Relaxed structures from a DFT study of one HF molecule in hydrogenated amorphous silicon carbide (SiC:H) with 42% H (modelled as Si40C44H60)

They can include metastable forms, forms that only their symmetry keeps from distorting, and reference structures, such as a clean host or a free molecule. Many lattices were held, and may come from another functional. Learned potentials proposed many of the starting structures, and made any amorphous part.

A cell of the film with one added HF (44 C, 1 F, 61 H and 40 Si atoms), relaxed in r2SCAN+rVV10:
146
Lattice="11.4474 0.0899 0.2457 0.0923 10.924 -0.1013 0.2457 -0.1011 11.2469" pbc="T T T"
C 1.931 2.447 0.188
Si 3.068 0.932 0.263
H 2.826 9.443 0.377
H 6.284 9.375 0.371
C 2.169 10.324 0.42
C 3.38 5.38 0.484
H 5.392 0.505 0.976
C 9.482 5.016 1.012
Si 5.149 5.846 0.972
C 8.624 8.053 0.972
Si 10.481 8.638 0.989
C 10.593 2.026 1.062
H 7.344 2.713 1.051
H 10.488 5.409 1.215
H 4.871 7.268 1.24
H 11.292 7.46 1.405
Si 9.553 0.52 1.538
C 4.503 0.903 1.484
H 2.887 5.373 1.47
Si 0.755 2.456 1.709
H 5.351 3.646 1.794
H 4.768 1.868 1.919
H 9.024 4.822 1.995
Si 1.234 10.326 2.028
H 7.107 9.97 2.158
C 10.81 10.083 2.159
H 4.283 0.217 2.31
C 5.578 4.586 2.322
H 2.004 8.009 2.3
H 7.255 1.044 2.386
H 0.705 3.796 2.356
H 6.665 4.564 2.48
H 5.465 8.111 2.614
Si 7.735 8.73 2.652
C 8.256 1.114 2.824
H 6.459 6.694 2.79
H 3.213 9.167 2.838
C 1.329 1.112 2.879
H 8.483 2.182 2.928
C 2.143 8.922 2.896
H 2.384 1.303 3.114
C 6.281 7.688 3.203
H 10.752 7.882 3.542
H 8.614 6.162 3.626
H 3.342 5.09 3.734
H 0.817 1.167 3.843
H 1.917 8.694 3.934
Si 10.48 9.301 3.858
H 4.399 2 3.965
Si 4.7 4.513 3.976
H 7.871 3.515 4.051
H 10.589 4.36 4.124
H 0.801 6.833 4.082
C 8.671 9.368 4.195
Si 8.279 0.402 4.574
H 10.556 1.481 4.59
H 5.103 9.868 4.641
C 4.556 2.774 4.723
C 8.734 6.247 4.715
Si 5.563 7.351 4.909
C 0.407 6.503 5.043
H 4.155 7.848 4.982
H 3.759 10.319 4.957
C 7.695 3.491 5.133
F 2.952 10.8 5.136
Si 10.434 5.42 5.171
H 0.933 9.935 5.173
C 5.575 5.549 5.269
C 9.827 1.345 5.394
H 1.923 2.266 5.406
H 1.185 5.927 5.548
Si 8.43 7.944 5.468
C 11.354 9.654 5.536
Si 7.398 5.255 5.59
Si 6.147 2.502 5.662
C 6.739 0.706 5.775
H 2.684 5.172 5.774
Si 5.899 9.971 5.931
Si 3.169 2.736 6.055
Si 9.203 2.991 6.128
C 6.669 8.2 6.149
H 8.213 9.944 6.271
Si 11.349 7.995 6.453
Si 10.403 10.929 6.536
C 3.064 4.523 6.564
C 10.252 4.534 6.825
Si 4.816 4.978 6.917
C 9.572 7.717 6.98
C 8.738 10.38 7.106
H 0.844 2.735 7.318
C 5.752 3.357 7.342
H 4.292 8.886 7.346
C 4.83 9.836 7.432
Si 7.541 0.894 7.489
H 2.458 4.66 7.459
C 7.614 5.649 7.469
H 1.666 6.866 7.516
H 4.087 10.613 7.556
C 8.474 2.502 7.696
C 0.952 7.667 7.741
H 2.897 0.89 7.795
C 3.395 1.859 7.755
Si 9.367 6.021 7.793
Si 6.584 7.24 7.858
H 1.558 8.562 7.94
H 4.02 7.029 8.034
Si 11.45 3.893 8.146
Si 7.305 3.923 8.159
C 4.917 6.409 8.157
Si 8.883 8.954 8.211
H 0.403 0.615 8.26
H 0.836 4.942 8.333
C 10.815 0.381 8.397
H 2.736 2.503 8.364
Si 5.079 2.166 8.633
Si 9.688 1.816 8.907
C 6.453 0.774 9.021
Si 5.897 9.925 8.976
H 2.076 10.096 8.962
C 7.278 8.575 9.128
H 4.864 6.01 9.178
H 2.683 4.208 9.479
C 9.914 6.299 9.645
Si 11.574 7.37 9.644
Si 10.198 10.061 9.657
C 10.841 3.014 9.771
H 10.406 5.341 9.889
H 3.864 0.692 10.14
H 4.997 9.643 10.121
H 6.61 6.346 10.223
H 1.086 6.431 10.168
Si 1.297 10.239 10.222
Si 7.96 1.138 10.266
C 5.033 3.072 10.299
Si 6.783 3.923 10.383
Si 0.56 1.706 10.535
C 11.417 9.004 10.551
Si 3.311 3.737 10.741
H 5.229 2.264 11.015
C 6.908 5.686 11.05
Si 7.865 9.051 11.011
C 8.943 10.647 11.035
H 3.174 6.124 11.195
C 7.955 2.736 11.267
Si 8.768 6.247 11.332
Si 9.81 3.249 11.413

A cell of the film with one added HF (44 C, 1 F, 61 H and 40 Si atoms), relaxed in r2SCAN+rVV10:
146
Lattice="11.4474 0.0899 0.2457 0.0923 10.924 -0.1013 0.2457 -0.1011 11.2469" pbc="T T T"
C 1.934 2.478 0.218
Si 3.071 0.949 0.27
C 3.436 5.425 0.425
H 6.272 9.42 0.358
H 2.835 9.458 0.353
C 2.175 10.335 0.413
Si 5.186 5.877 0.941
H 5.397 0.521 0.956
H 7.352 2.74 1.042
C 9.499 5.046 1.004
C 8.61 8.082 0.955
Si 10.465 8.665 0.973
C 10.602 2.041 1.063
H 10.501 5.455 1.192
H 4.912 7.3 1.208
H 2.932 5.488 1.397
H 11.262 7.491 1.37
Si 9.549 0.535 1.532
C 4.516 0.921 1.475
Si 0.759 2.392 1.718
H 5.376 3.675 1.767
H 4.786 1.889 1.901
H 9.049 4.863 1.993
Si 1.238 10.296 2.018
F 0.993 5.874 2.168
H 7.108 9.998 2.152
C 10.808 10.1 2.152
H 4.31 0.237 2.306
C 5.601 4.614 2.297
H 0.894 4.939 2.344
H 2.073 7.998 2.316
H 7.258 1.073 2.381
H 0.681 3.643 2.541
H 6.688 4.59 2.459
H 5.465 8.137 2.606
Si 7.731 8.756 2.644
C 8.259 1.139 2.818
H 6.461 6.719 2.782
C 1.343 1.066 2.893
H 8.491 2.206 2.921
C 2.159 8.921 2.905
H 3.218 9.213 2.894
H 2.398 1.272 3.123
C 6.28 7.712 3.195
H 10.774 7.898 3.545
H 8.629 6.198 3.623
H 3.356 5.099 3.697
H 0.813 1.129 3.847
H 4.443 2.015 3.938
Si 4.718 4.536 3.949
H 1.904 8.685 3.936
Si 10.485 9.315 3.852
H 7.887 3.548 4.041
H 10.606 4.409 4.131
H 0.824 6.861 4.131
C 8.676 9.393 4.187
Si 8.278 0.424 4.569
H 10.557 1.508 4.58
H 5.059 9.915 4.609
C 4.581 2.793 4.696
C 8.74 6.282 4.714
Si 5.558 7.381 4.898
H 4.146 7.861 4.97
C 7.708 3.524 5.122
C 0.413 6.541 5.084
Si 10.439 5.467 5.183
C 5.58 5.572 5.25
H 0.94 9.961 5.17
C 9.829 1.375 5.386
H 1.99 2.159 5.398
Si 8.422 7.978 5.466
C 11.358 9.685 5.536
Si 6.166 2.528 5.646
Si 7.402 5.287 5.579
H 1.175 5.964 5.61
H 2.684 5.157 5.718
C 6.739 0.733 5.764
Si 5.846 10.009 5.877
Si 3.205 2.734 6.036
Si 9.209 3.021 6.122
C 6.658 8.235 6.137
H 8.192 9.968 6.273
C 3.06 4.521 6.522
Si 11.346 8.032 6.471
Si 10.306 0.035 6.631
C 10.252 4.562 6.826
Si 4.814 4.997 6.891
C 9.567 7.75 6.982
C 8.736 10.406 7.095
H 0.847 2.763 7.308
C 5.755 3.382 7.326
H 4.295 8.899 7.325
H 2.443 4.664 7.408
C 4.812 9.861 7.409
Si 7.539 0.918 7.474
C 7.612 5.679 7.461
H 1.672 6.912 7.518
H 4.049 10.616 7.548
C 3.418 1.877 7.748
C 8.475 2.526 7.686
H 2.9 0.921 7.823
Si 9.365 6.053 7.793
Si 6.572 7.27 7.838
C 0.956 7.708 7.753
H 4.008 7.044 8.019
H 1.56 8.603 7.959
Si 11.454 3.921 8.141
Si 7.306 3.95 8.145
C 4.907 6.425 8.135
Si 8.87 8.984 8.206
H 0.401 0.639 8.254
H 2.768 2.552 8.332
H 0.849 4.965 8.329
C 10.812 0.408 8.39
Si 5.096 2.188 8.623
Si 9.687 1.844 8.899
C 6.457 0.798 9.009
Si 5.884 9.953 8.951
H 2.081 10.127 8.958
C 7.263 8.604 9.115
H 4.861 6.022 9.156
H 2.679 4.188 9.477
C 9.922 6.328 9.64
Si 11.579 7.402 9.65
Si 10.19 10.089 9.647
C 10.847 3.037 9.768
H 10.416 5.37 9.882
H 3.843 0.731 10.137
H 4.985 9.681 10.1
H 6.635 6.363 10.194
H 1.091 6.468 10.179
Si 1.298 10.265 10.216
Si 7.963 1.163 10.257
C 5.048 3.083 10.291
Si 6.798 3.942 10.37
Si 0.569 1.734 10.527
C 11.411 9.043 10.542
Si 3.334 3.759 10.741
H 5.249 2.27 11
C 6.936 5.706 11.023
Si 7.851 9.08 11
C 8.94 10.672 11.029
H 3.248 6.156 11.1
C 7.968 2.758 11.26
Si 8.779 6.273 11.32
Si 9.821 3.278 11.411

A cell of the film with one added HF (44 C, 1 F, 61 H and 40 Si atoms), relaxed in r2SCAN+rVV10:
146
Lattice="11.4474 0.0899 0.2457 0.0923 10.924 -0.1013 0.2457 -0.1011 11.2469" pbc="T T T"
C 1.946 2.436 0.158
Si 3.08 0.925 0.263
H 2.826 9.436 0.385
H 6.283 9.374 0.376
C 2.174 10.321 0.417
C 3.38 5.367 0.507
H 5.398 0.529 1.009
C 10.597 2.019 1.03
C 9.498 5.02 1
Si 5.149 5.84 0.991
C 8.629 8.058 0.974
Si 10.487 8.642 0.989
H 7.37 2.726 1.052
H 10.503 5.418 1.194
H 4.862 7.259 1.261
H 11.303 7.469 1.409
Si 9.557 0.525 1.53
C 4.497 0.911 1.506
H 2.892 5.341 1.495
Si 0.75 2.482 1.663
H 5.372 3.638 1.81
H 4.739 1.88 1.945
H 9.052 4.824 1.989
Si 1.236 10.347 2.023
H 0.658 3.861 2.189
H 7.11 9.98 2.154
C 10.816 10.092 2.157
H 4.28 0.22 2.329
C 5.584 4.579 2.342
H 7.265 1.067 2.382
H 2.095 8.068 2.356
H 6.67 4.57 2.506
H 5.46 8.133 2.621
Si 7.731 8.74 2.655
C 8.266 1.128 2.823
H 6.451 6.709 2.786
C 1.317 1.146 2.859
H 8.502 2.194 2.928
C 2.177 8.996 2.939
H 3.236 9.284 2.915
H 2.364 1.348 3.124
C 6.274 7.7 3.206
H 10.742 7.893 3.54
H 8.575 6.192 3.631
H 3.333 5.063 3.746
H 0.753 1.19 3.794
Si 10.474 9.311 3.854
H 4.436 1.973 3.991
H 10.413 4.428 4.043
Si 4.695 4.507 3.991
H 1.933 8.762 3.973
H 7.87 3.527 4.055
H 0.789 6.842 4.071
C 8.667 9.386 4.197
F 1.035 3.633 4.488
Si 8.273 0.412 4.576
H 10.543 1.497 4.587
H 5.04 9.908 4.635
C 4.581 2.756 4.741
C 8.697 6.284 4.719
Si 5.547 7.364 4.911
H 1.422 2.913 4.994
C 0.382 6.512 5.025
H 4.135 7.846 4.972
C 7.697 3.51 5.136
Si 10.395 5.44 5.137
H 0.93 9.946 5.176
C 5.56 5.553 5.278
C 9.821 1.358 5.397
H 1.148 5.916 5.525
Si 8.403 7.97 5.473
C 11.35 9.666 5.536
H 2.112 1.93 5.565
Si 7.385 5.273 5.593
Si 6.178 2.507 5.674
C 6.738 0.714 5.782
H 2.64 5.046 5.766
Si 5.837 9.995 5.897
Si 9.203 3.009 6.128
Si 3.3 2.669 6.15
C 6.643 8.222 6.151
H 8.183 9.95 6.289
Si 11.335 7.995 6.445
Si 10.392 10.935 6.535
C 3.061 4.454 6.579
C 10.239 4.552 6.806
Si 4.811 4.977 6.925
C 9.56 7.729 6.977
C 8.734 10.384 7.109
H 0.84 2.748 7.283
H 4.304 8.876 7.35
C 5.752 3.356 7.359
C 4.814 9.841 7.436
Si 7.543 0.898 7.491
H 2.461 4.595 7.477
C 7.601 5.662 7.471
H 1.651 6.859 7.499
H 4.044 10.586 7.583
C 8.474 2.51 7.697
C 0.943 7.664 7.73
C 3.45 1.83 7.849
Si 9.357 6.032 7.783
H 2.925 0.88 7.933
Si 6.568 7.252 7.853
H 1.556 8.554 7.928
H 4 7.028 8.036
Si 11.445 3.909 8.118
Si 7.308 3.937 8.166
C 4.899 6.41 8.16
Si 8.877 8.958 8.214
H 0.404 0.609 8.253
H 0.845 4.946 8.307
C 10.813 0.38 8.393
H 2.798 2.525 8.408
Si 5.126 2.161 8.685
Si 9.693 1.823 8.902
C 6.471 0.773 9.034
Si 5.894 9.928 8.974
H 2.087 10.079 8.958
C 7.271 8.579 9.128
H 4.85 6.017 9.184
H 2.721 4.222 9.478
C 9.909 6.303 9.637
Si 11.57 7.369 9.636
C 10.855 3.022 9.748
Si 10.197 10.06 9.657
H 10.399 5.343 9.877
H 5.002 9.646 10.125
H 3.909 0.675 10.159
H 1.084 6.429 10.156
H 6.606 6.354 10.241
Si 1.304 10.232 10.216
Si 7.975 1.142 10.27
C 5.059 3.078 10.331
Si 6.798 3.935 10.395
Si 0.57 1.7 10.509
C 11.42 9.004 10.547
Si 3.327 3.735 10.746
Si 7.863 9.053 11.013
C 8.945 10.646 11.037
H 5.253 2.284 11.063
C 6.91 5.693 11.066
H 3.164 6.115 11.233
C 7.971 2.744 11.264
Si 8.772 6.253 11.335
Si 9.824 3.255 11.397

A cell of the film with one added HF (44 C, 1 F, 61 H and 40 Si atoms), relaxed in r2SCAN+rVV10:
146
Lattice="11.4474 0.0899 0.2457 0.0923 10.924 -0.1013 0.2457 -0.1011 11.2469" pbc="T T T"
C 1.915 2.492 0.179
Si 3.052 0.976 0.266
H 6.262 9.421 0.364
H 2.81 9.489 0.381
C 2.151 10.369 0.419
C 3.365 5.424 0.483
H 5.366 0.542 0.993
H 7.334 2.756 1.045
C 9.469 5.059 1.004
Si 5.135 5.891 0.969
C 8.605 8.098 0.965
Si 10.462 8.682 0.983
C 10.576 2.068 1.053
H 10.475 5.453 1.204
H 4.855 7.312 1.234
H 11.275 7.505 1.399
Si 9.534 0.562 1.532
C 4.479 0.951 1.495
H 2.872 5.417 1.469
Si 0.735 2.506 1.692
H 5.335 3.688 1.79
H 4.749 1.92 1.919
H 9.014 4.864 1.988
Si 1.214 10.367 2.027
H 7.082 10.012 2.15
C 10.791 10.127 2.155
H 4.255 0.275 2.33
H 0.686 3.842 2.346
C 5.563 4.627 2.318
H 2.049 8.077 2.302
H 7.237 1.088 2.38
H 6.651 4.605 2.474
H 5.449 8.145 2.611
Si 7.71 8.774 2.647
C 8.238 1.158 2.819
H 6.45 6.728 2.786
C 1.304 1.163 2.87
H 8.465 2.225 2.923
C 2.137 8.986 2.912
H 3.196 9.274 2.91
H 2.358 1.358 3.106
C 6.266 7.721 3.197
H 10.726 7.921 3.532
H 8.594 6.208 3.621
H 3.326 5.124 3.728
H 0.758 1.23 3.816
H 1.884 8.74 3.94
Si 10.453 9.339 3.85
H 4.385 2.035 3.98
H 7.856 3.562 4.046
Si 4.689 4.56 3.972
H 10.572 4.401 4.122
H 0.78 6.88 4.079
C 8.646 9.412 4.189
Si 8.253 0.443 4.571
H 10.528 1.523 4.579
H 5.115 9.894 4.577
C 4.548 2.819 4.726
C 8.715 6.294 4.71
Si 5.541 7.405 4.904
C 0.386 6.546 5.038
H 4.13 7.887 4.973
C 7.681 3.541 5.128
Si 10.412 5.466 5.165
H 0.906 9.949 5.166
F 2.803 10.841 5.245
H 2.329 0.793 5.338
C 5.558 5.595 5.264
C 9.806 1.389 5.39
H 1.981 2.218 5.444
H 1.165 5.974 5.544
Si 8.402 7.991 5.465
C 11.322 9.69 5.528
Si 7.38 5.304 5.585
Si 6.146 2.544 5.659
H 2.67 5.205 5.748
C 6.719 0.752 5.77
Si 5.835 10.018 5.873
Si 3.219 2.797 6.096
Si 9.185 3.035 6.124
C 6.647 8.246 6.146
H 8.167 9.982 6.282
Si 11.322 8.035 6.449
Si 10.283 0.042 6.63
C 3.04 4.574 6.556
C 10.233 4.578 6.819
Si 4.806 5.031 6.913
C 9.548 7.758 6.977
C 8.714 10.421 7.102
H 0.83 2.783 7.304
C 5.731 3.402 7.34
H 4.268 8.931 7.318
H 2.429 4.721 7.445
C 4.805 9.88 7.407
Si 7.518 0.934 7.48
C 7.593 5.692 7.466
H 1.647 6.915 7.507
H 4.052 10.648 7.528
C 8.453 2.544 7.691
C 0.93 7.713 7.734
H 2.889 0.944 7.828
C 3.392 1.91 7.784
Si 9.346 6.065 7.79
Si 6.564 7.29 7.846
H 1.535 8.61 7.929
H 4 7.078 8.031
Si 11.43 3.937 8.138
Si 7.288 3.968 8.156
C 4.896 6.456 8.153
Si 8.86 8.996 8.207
H 0.383 0.651 8.252
H 0.823 4.981 8.326
C 10.794 0.42 8.388
H 2.736 2.566 8.383
Si 5.079 2.209 8.647
Si 9.668 1.856 8.899
C 6.436 0.816 9.017
Si 5.869 9.966 8.952
H 2.065 10.137 8.96
C 7.255 8.62 9.121
H 4.845 6.056 9.175
H 2.678 4.256 9.474
C 9.897 6.342 9.64
Si 11.556 7.414 9.638
Si 10.178 10.101 9.651
C 10.826 3.054 9.759
H 10.389 5.384 9.884
H 3.856 0.735 10.147
H 4.972 9.685 10.102
H 6.595 6.39 10.22
H 1.07 6.475 10.159
Si 1.282 10.28 10.218
Si 7.943 1.179 10.26
C 5.024 3.118 10.306
Si 6.771 3.968 10.382
Si 0.544 1.746 10.524
C 11.4 9.048 10.546
Si 3.3 3.782 10.739
H 5.219 2.313 11.026
C 6.894 5.73 11.047
Si 7.842 9.095 11.003
C 8.925 10.689 11.03
H 3.158 6.168 11.195
C 7.941 2.778 11.261
Si 8.752 6.293 11.328
Si 9.795 3.292 11.404

A cell of the film with one added HF (44 C, 1 F, 61 H and 40 Si atoms), relaxed in r2SCAN+rVV10:
146
Lattice="11.5108 0.0147 0.3365 0.017 11.3964 0.351 0.337 0.3487 11.2962" pbc="T T T"
C 2.864 0.783 0.287
H 0.666 6.467 0.278
H 7.398 1.22 0.373
Si 1.097 1.457 0.446
H 10.185 3.808 0.451
H 6.614 8.05 0.533
C 4.111 3.754 0.575
H 3.169 4.311 0.639
H 8.911 6.182 0.615
C 8.014 0.477 0.928
C 11.133 0.317 1.012
Si 10.336 8.064 0.973
H 5.333 10.138 1.101
Si 9.591 1.469 1.241
H 6.888 5.337 1.459
C 9.423 6.555 1.511
H 4.486 3.595 1.591
Si 1.675 8.912 1.706
H 10.176 5.792 1.764
C 1.032 2.518 2.001
H 1.766 3.336 2.033
C 5.244 10.497 2.134
H 1.901 5.705 2.212
Si 6.74 0.096 2.285
H 4.701 6.681 2.28
Si 3.565 11.428 2.258
H 6.665 8.394 2.39
C 11.225 8.897 2.443
H 6.21 1.513 2.482
H 11.556 2.993 2.47
H 7.805 4.245 2.483
C 7.18 5.149 2.502
H 9.618 1.977 2.644
Si 2.309 7.045 2.712
H 8.25 8.963 2.766
C 2.757 9.867 2.927
Si 11.019 10.677 2.874
Si 8.286 6.614 2.952
H 3.748 2.271 3.091
H 6.276 4.918 3.06
C 4.178 7.191 3.105
C 7.455 8.286 3.14
Si 4.42 9.105 3.214
C 3.345 1.268 3.278
H 9.638 10.854 3.372
Si 1.493 1.467 3.548
H 6.187 2.165 3.78
H 11.399 4.957 3.825
C 0.638 11.166 4.024
H 3.834 0.89 4.185
C 1.231 7.725 4.193
Si 10.872 8.086 4.217
H 4.11 4.794 4.296
H 1.885 5.073 4.304
C 7.298 10.984 4.365
C 9.382 6.638 4.47
Si 1.804 9.69 4.499
H 8.335 11.289 4.51
F 6.171 2.612 4.624
H 0.631 3.421 4.644
H 6.678 0.201 4.701
Si 4.515 6.179 4.694
Si 6.918 9.177 4.733
H 8.539 3.698 4.779
Si 10.456 5.235 4.95
H 10.009 2.755 5.029
H 6.443 4.774 4.978
C 5.071 9.25 4.95
H 9.786 0.427 5.083
C 1.235 2.609 5.061
H 2.229 3.061 5.201
Si 1.597 6.207 5.207
C 9.489 3.67 5.329
C 6.268 5.774 5.39
H 4.792 8.287 5.409
H 4.529 0.344 5.809
Si 7.975 6.568 5.822
C 10.591 9.159 5.782
Si 11.009 11.036 5.769
C 3.198 6.603 6.074
C 7.568 8.312 6.289
H 5.955 5.546 6.424
C 11.488 5.922 6.415
C 2.523 9.812 6.397
Si 4.404 10.27 6.36
H 8.269 11.484 6.535
Si 0.598 2.131 6.779
H 3.427 5.866 6.86
Si 9.075 9.148 6.907
Si 11.399 7.784 6.999
Si 2.331 8.04 7.016
C 11.551 0.345 7.067
Si 9.176 3.769 7.159
C 8.435 5.523 7.399
C 8.481 10.9 7.435
H 5.385 7.153 7.539
H 8.142 2.809 7.64
Si 0.269 4.915 7.624
H 1.724 4.612 7.746
H 7.426 5.227 7.745
Si 6.384 8.225 7.746
H 3.8 0.415 7.922
C 5.503 9.862 7.873
Si 1.539 10.78 7.858
H 6.394 1.053 7.955
C 10.814 3.339 8.015
C 10.009 8.075 8.239
H 4.489 3.034 8.418
Si 6.892 11.044 8.432
Si 9.986 11.396 8.423
C 2.856 0.313 8.475
Si 2.188 2.07 8.577
Si 8.879 6.713 8.784
C 2.731 7.788 8.825
H 4.865 9.833 8.767
H 2.573 6.715 9.011
H 3.798 7.971 9.001
C 3.659 3.103 9.136
H 11.495 5.772 9.147
H 3.388 4.164 9.225
C 7.329 7.646 9.295
Si 10.424 9.428 9.449
C 0.659 10.054 9.414
C 9.945 0.881 9.681
Si 10.694 2.606 9.773
H 6.642 6.926 9.772
C 0.929 2.032 9.927
H 9.356 5.949 9.971
Si 1.703 8.696 10.101
C 7.255 10.652 10.209
H 11.5 6.985 10.493
H 4.811 10.993 10.453
Si 7.714 8.893 10.649
Si 3.364 11.19 10.601
H 5.646 1.959 10.707
H 6.402 11.029 10.774
Si 11.61 11.7 10.776
Si 4.272 2.537 10.854
C 0.517 7.555 10.922
C 9.51 9.396 11.114
Si 8.808 11.217 11.052
H 8.906 3.656 11.22
C 9.945 3.318 11.338
C 2.78 9.557 11.314
H 5.17 4.745 11.35
H 3.711 8.981 11.481

A cell of the film with one added HF (44 C, 1 F, 61 H and 40 Si atoms), relaxed in r2SCAN+rVV10:
146
Lattice="11.5108 0.0147 0.3365 0.017 11.3964 0.351 0.337 0.3487 11.2962" pbc="T T T"
C 2.863 0.787 0.286
H 0.675 6.466 0.279
H 7.42 1.234 0.37
Si 1.087 1.454 0.447
H 10.258 3.782 0.466
H 6.623 8.036 0.534
C 4.056 3.778 0.592
H 8.923 6.175 0.611
H 3.108 4.323 0.658
C 8.017 0.479 0.929
C 11.134 0.309 1.012
Si 10.343 8.06 0.971
H 5.345 10.139 1.107
Si 9.594 1.468 1.245
H 6.927 5.331 1.422
C 9.429 6.553 1.509
H 4.429 3.606 1.606
Si 1.68 8.914 1.704
H 10.179 5.79 1.771
C 1.026 2.513 2.003
H 1.757 3.333 2.037
C 5.247 10.505 2.136
H 1.906 5.707 2.213
Si 6.723 0.15 2.295
H 4.707 6.687 2.278
Si 3.571 11.428 2.26
H 6.69 8.437 2.382
C 11.23 8.894 2.442
H 6.204 1.542 2.499
H 11.55 2.985 2.475
H 7.757 4.25 2.522
C 7.163 5.174 2.484
H 9.628 1.961 2.653
Si 2.314 7.047 2.711
H 8.274 8.982 2.781
Si 8.284 6.628 2.942
C 2.758 9.868 2.927
Si 11.018 10.672 2.875
H 6.225 4.99 3.001
H 3.763 2.26 3.103
C 4.183 7.194 3.105
C 7.47 8.309 3.138
Si 4.425 9.111 3.212
C 3.342 1.264 3.283
H 9.636 10.845 3.374
Si 1.491 1.463 3.55
H 11.411 4.973 3.813
C 0.636 11.163 4.025
H 3.829 0.869 4.183
C 1.235 7.724 4.191
Si 10.874 8.084 4.214
H 4.11 4.792 4.296
H 1.891 5.071 4.303
C 7.293 11.006 4.37
C 9.381 6.638 4.463
Si 1.805 9.689 4.497
H 8.329 11.315 4.511
H 0.63 3.421 4.644
H 6.671 0.228 4.7
H 8.566 3.703 4.746
Si 4.515 6.181 4.692
Si 6.925 9.195 4.732
H 6.463 4.775 4.928
Si 10.464 5.241 4.937
H 10.028 2.757 5.014
C 5.076 9.253 4.95
H 9.784 0.423 5.086
C 1.23 2.607 5.062
H 2.223 3.057 5.205
Si 1.6 6.206 5.204
C 9.506 3.672 5.312
C 6.273 5.756 5.378
H 4.804 8.287 5.408
H 4.532 0.339 5.82
Si 7.981 6.565 5.818
C 10.592 9.155 5.781
Si 11.007 11.031 5.769
C 3.202 6.602 6.073
C 7.568 8.308 6.285
H 5.967 5.495 6.405
C 11.49 5.921 6.408
C 2.525 9.812 6.397
Si 4.407 10.263 6.363
H 8.266 11.468 6.536
Si 0.587 2.128 6.777
H 3.43 5.865 6.86
Si 9.076 9.139 6.908
Si 11.4 7.781 6.998
Si 2.332 8.038 7.015
C 11.548 0.34 7.067
Si 9.174 3.764 7.143
C 8.438 5.517 7.389
C 8.48 10.89 7.439
H 5.393 7.138 7.531
H 8.14 2.783 7.57
Si 0.266 4.909 7.616
H 1.721 4.596 7.725
Si 6.389 8.213 7.745
H 7.437 5.218 7.751
H 3.799 0.418 7.916
C 5.503 9.85 7.877
Si 1.539 10.778 7.857
H 6.393 1.042 7.968
C 10.806 3.335 8.013
C 10.012 8.068 8.237
H 4.476 3.05 8.43
Si 6.893 11.028 8.439
Si 9.984 11.39 8.425
C 2.856 0.317 8.471
Si 2.175 2.068 8.572
Si 8.883 6.699 8.782
C 2.734 7.785 8.823
H 4.864 9.818 8.771
H 2.57 6.713 9.009
H 3.803 7.96 8.998
C 3.636 3.118 9.135
H 11.512 5.77 9.141
H 3.361 4.178 9.213
C 7.335 7.634 9.293
Si 10.426 9.421 9.448
C 0.661 10.051 9.412
C 9.94 0.878 9.682
Si 10.685 2.606 9.778
H 6.656 6.904 9.768
C 0.924 2.026 9.926
F 7.043 3.869 9.878
H 9.372 5.938 9.963
H 6.537 3.098 10.111
Si 1.71 8.697 10.1
C 7.256 10.64 10.214
H 4.816 11.02 10.447
H 11.512 6.984 10.492
Si 7.721 8.879 10.649
Si 3.367 11.197 10.595
H 5.617 2.013 10.703
H 6.4 11.002 10.783
Si 11.606 11.696 10.775
Si 4.21 2.571 10.866
C 0.527 7.554 10.923
C 9.515 9.39 11.114
Si 8.808 11.212 11.06
H 8.952 3.703 11.251
C 2.788 9.562 11.311
C 9.975 3.322 11.356
H 5.111 4.776 11.373
H 3.721 8.99 11.479
